Relaxed point defects in ZrTi4N5 (I4/m)

Each is one defect in a periodic cell, named by the atoms that it adds and removes. Nearby atoms may have rearranged, and its site needn't be the most stable one. Unless it was free, the lattice is the bulk crystal's, which may come from another functional.

One interstitial H atom (HN20Ti16Zr4), relaxed in r2SCAN with the lattice free:
41
Lattice="-0.0062 13.6781 -0.0036 -6.8271 -20.514 -0.0002 -0.0058 20.5159 4.3287" pbc="T T T"
Ti -4.09 -8.16 0
Ti -1.344 -2.748 0.007
Ti -1.344 4.114 0.003
N -2.11 6.159 0.004
N -0.706 8.958 0.003
N -2.133 -0.778 0.07
N -0.652 2.202 0.071
N -6.736 -0.027 2.114
Ti -4.779 7.523 2.137
N -2.836 8.213 2.054
N -0.012 13.695 2.148
N -2.726 15.018 2.142
N -5.52 -4.098 2.165
Ti -6.171 -2.061 2.152
N -4.116 -1.297 2.163
Ti -4.753 0.673 2.152
N -5.529 2.736 2.157
Zr -3.418 3.446 2.152
Ti -6.18 4.779 2.159
N -4.117 5.544 2.16
Ti -2.064 6.232 2.185
Ti -0.683 8.909 2.175
Zr -3.429 10.289 2.158
N -1.324 10.969 2.169
Ti -2.077 13.035 2.157
Ti -0.674 15.772 2.166
N -1.326 17.83 2.166
H -1.446 21.264 3.207
N -6.132 4.764 4.323
N -4.728 7.558 4.313
Ti -5.492 9.62 4.326
N -3.419 10.267 4.322
N -6.145 11.604 4.321
N -4.758 14.403 4.306
Ti -2.772 15.039 4.31
Ti -5.495 16.461 4.321
N -3.429 17.11 4.318
Ti -4.095 19.186 4.321
Zr -0.029 20.539 4.311
Ti -2.734 21.862 4.297
Zr -0.012 27.377 4.316
